Relaxed structures: PdCu2

In PdCu2, every Pd atom was replaced by Ni, Ag or Pt. Each began in the structure of PdCu2, and the atoms and the lattice relaxed within its symmetry.

PdCu2 (I4/mmm), relaxed in r2SCAN (our DFT code):
{"group": "I4/mmm", "cell": {"a": 2.944, "c": 8.748}, "sites": [["Cu", "4e", 0, 0, 0.324], ["Pd", "2a", 0, 0, 0]]}

PdCu2 (I4/mmm), relaxed in PBEsol (our DFT code):
{"group": "I4/mmm", "cell": {"a": 2.913, "c": 8.793}, "sites": [["Cu", "4e", 0, 0, 0.3243], ["Pd", "2a", 0, 0, 0]]}

PdCu2 (I4/mmm), relaxed in optB88-vdW (VASP):
{"group": "I4/mmm", "cell": {"a": 2.982, "c": 8.827}, "sites": [["Cu", "4e", 0, 0, 0.3245], ["Pd", "2a", 0, 0, 0]]}

PdCu2 (I4/mmm), relaxed in optPBE-vdW (VASP):
{"group": "I4/mmm", "cell": {"a": 3.0, "c": 8.872}, "sites": [["Cu", "4e", 0, 0, 0.3247], ["Pd", "2a", 0, 0, 0]]}

PdCu2 (I4/mmm), relaxed in r2SCAN+rVV10 (VASP):
{"group": "I4/mmm", "cell": {"a": 2.937, "c": 8.719}, "sites": [["Cu", "4e", 0, 0, 0.324], ["Pd", "2a", 0, 0, 0]]}

PdCu2 (I4/mmm), relaxed in HSE06 (our DFT code):
{"group": "I4/mmm", "cell": {"a": 3.007, "c": 8.632}, "sites": [["Cu", "4e", 0, 0, 0.3259], ["Pd", "2a", 0, 0, 0]]}

PdCu2 (I4/mmm), relaxed in LDA (SIESTA):
{"group": "I4/mmm", "cell": {"a": 2.88, "c": 8.667}, "sites": [["Cu", "4e", 0, 0, 0.3246], ["Pd", "2a", 0, 0, 0]]}

NiCu2 (I4/mmm), relaxed in r2SCAN (our DFT code):
{"group": "I4/mmm", "cell": {"a": 2.501, "c": 10.584}, "sites": [["Cu", "4e", 0, 0, 0.3355], ["Ni", "2a", 0, 0, 0]]}

NiCu2 (I4/mmm), relaxed in optB88-vdW (VASP):
{"group": "I4/mmm", "cell": {"a": 2.537, "c": 10.702}, "sites": [["Cu", "4e", 0, 0, 0.3357], ["Ni", "2a", 0, 0, 0]]}

NiCu2 (I4/mmm), relaxed in optPBE-vdW (VASP):
{"group": "I4/mmm", "cell": {"a": 2.552, "c": 10.764}, "sites": [["Cu", "4e", 0, 0, 0.3358], ["Ni", "2a", 0, 0, 0]]}

NiCu2 (I4/mmm), relaxed in r2SCAN+rVV10 (VASP):
{"group": "I4/mmm", "cell": {"a": 2.494, "c": 10.568}, "sites": [["Cu", "4e", 0, 0, 0.3354], ["Ni", "2a", 0, 0, 0]]}

NiCu2 (I4/mmm), relaxed in HSE06 (our DFT code):
{"group": "I4/mmm", "cell": {"a": 2.532, "c": 10.633}, "sites": [["Cu", "4e", 0, 0, 0.3363], ["Ni", "2a", 0, 0, 0]]}

NiCu2 (I4/mmm), relaxed in LDA (SIESTA):
{"group": "I4/mmm", "cell": {"a": 2.457, "c": 10.434}, "sites": [["Cu", "4e", 0, 0, 0.3353], ["Ni", "2a", 0, 0, 0]]}

AgCu2 (I4/mmm), relaxed in r2SCAN (our DFT code):
{"group": "I4/mmm", "cell": {"a": 2.719, "c": 10.909}, "sites": [["Ag", "2a", 0, 0, 0], ["Cu", "4e", 0, 0, 0.3225]]}

AgCu2 (I4/mmm), relaxed in PBEsol (our DFT code):
{"group": "I4/mmm", "cell": {"a": 2.703, "c": 10.814}, "sites": [["Ag", "2a", 0, 0, 0], ["Cu", "4e", 0, 0, 0.3233]]}

AgCu2 (I4/mmm), relaxed in optB88-vdW (VASP):
{"group": "I4/mmm", "cell": {"a": 2.748, "c": 11.052}, "sites": [["Ag", "2a", 0, 0, 0], ["Cu", "4e", 0, 0, 0.323]]}

AgCu2 (I4/mmm), relaxed in optPBE-vdW (VASP):
{"group": "I4/mmm", "cell": {"a": 2.765, "c": 11.138}, "sites": [["Ag", "2a", 0, 0, 0], ["Cu", "4e", 0, 0, 0.3231]]}

AgCu2 (I4/mmm), relaxed in r2SCAN+rVV10 (VASP):
{"group": "I4/mmm", "cell": {"a": 2.716, "c": 10.821}, "sites": [["Ag", "2a", 0, 0, 0], ["Cu", "4e", 0, 0, 0.3229]]}

AgCu2 (I4/mmm), relaxed in HSE06 (our DFT code):
{"group": "I4/mmm", "cell": {"a": 2.723, "c": 11.323}, "sites": [["Ag", "2a", 0, 0, 0], ["Cu", "4e", 0, 0, 0.3242]]}

PtCu2 (I4/mmm), relaxed in optB88-vdW (VASP):
{"group": "I4/mmm", "cell": {"a": 2.825, "c": 9.942}, "sites": [["Cu", "4e", 0, 0, 0.326], ["Pt", "2a", 0, 0, 0]]}

PtCu2 (I4/mmm), relaxed in optPBE-vdW (VASP):
{"group": "I4/mmm", "cell": {"a": 2.833, "c": 10.03}, "sites": [["Cu", "4e", 0, 0, 0.3264], ["Pt", "2a", 0, 0, 0]]}

PtCu2 (I4/mmm), relaxed in r2SCAN+rVV10 (VASP):
{"group": "I4/mmm", "cell": {"a": 2.797, "c": 9.715}, "sites": [["Cu", "4e", 0, 0, 0.3253], ["Pt", "2a", 0, 0, 0]]}

PtCu2 (I4/mmm), relaxed in HSE06 (our DFT code):
{"group": "I4/mmm", "cell": {"a": 2.794, "c": 10.004}, "sites": [["Cu", "4e", 0, 0, 0.3274], ["Pt", "2a", 0, 0, 0]]}

PtCu2 (I4/mmm), relaxed in LDA (SIESTA):
{"group": "I4/mmm", "cell": {"a": 2.761, "c": 9.602}, "sites": [["Cu", "4e", 0, 0, 0.3251], ["Pt", "2a", 0, 0, 0]]}

NiCu2 (I4/mmm), held on the lattice of PdCu2, relaxed in r2SCAN (our DFT code):
{"group": "I4/mmm", "cell": {"a": 2.944, "c": 8.748}, "sites": [["Cu", "4e", 0, 0, 0.336], ["Ni", "2a", 0, 0, 0]]}

NiCu2 (I4/mmm), held on the lattice of PdCu2, relaxed in PBEsol (our DFT code):
{"group": "I4/mmm", "cell": {"a": 2.912, "c": 8.795}, "sites": [["Cu", "4e", 0, 0, 0.3358], ["Ni", "2a", 0, 0, 0]]}

NiCu2 (I4/mmm), held on the lattice of PdCu2, relaxed in optB88-vdW (VASP):
{"group": "I4/mmm", "cell": {"a": 2.982, "c": 8.828}, "sites": [["Cu", "4e", 0, 0, 0.3364], ["Ni", "2a", 0, 0, 0]]}

NiCu2 (I4/mmm), held on the lattice of PdCu2, relaxed in optPBE-vdW (VASP):
{"group": "I4/mmm", "cell": {"a": 3.0, "c": 8.872}, "sites": [["Cu", "4e", 0, 0, 0.3364], ["Ni", "2a", 0, 0, 0]]}

NiCu2 (I4/mmm), held on the lattice of PdCu2, relaxed in r2SCAN+rVV10 (VASP):
{"group": "I4/mmm", "cell": {"a": 2.938, "c": 8.718}, "sites": [["Cu", "4e", 0, 0, 0.3358], ["Ni", "2a", 0, 0, 0]]}

NiCu2 (I4/mmm), held on the lattice of PdCu2, relaxed in HSE06 (our DFT code):
{"group": "I4/mmm", "cell": {"a": 3.004, "c": 8.651}, "sites": [["Cu", "4e", 0, 0, 0.3373], ["Ni", "2a", 0, 0, 0]]}

NiCu2 (I4/mmm), held on the lattice of PdCu2, relaxed in LDA (SIESTA):
{"group": "I4/mmm", "cell": {"a": 2.88, "c": 8.666}, "sites": [["Cu", "4e", 0, 0, 0.3352], ["Ni", "2a", 0, 0, 0]]}
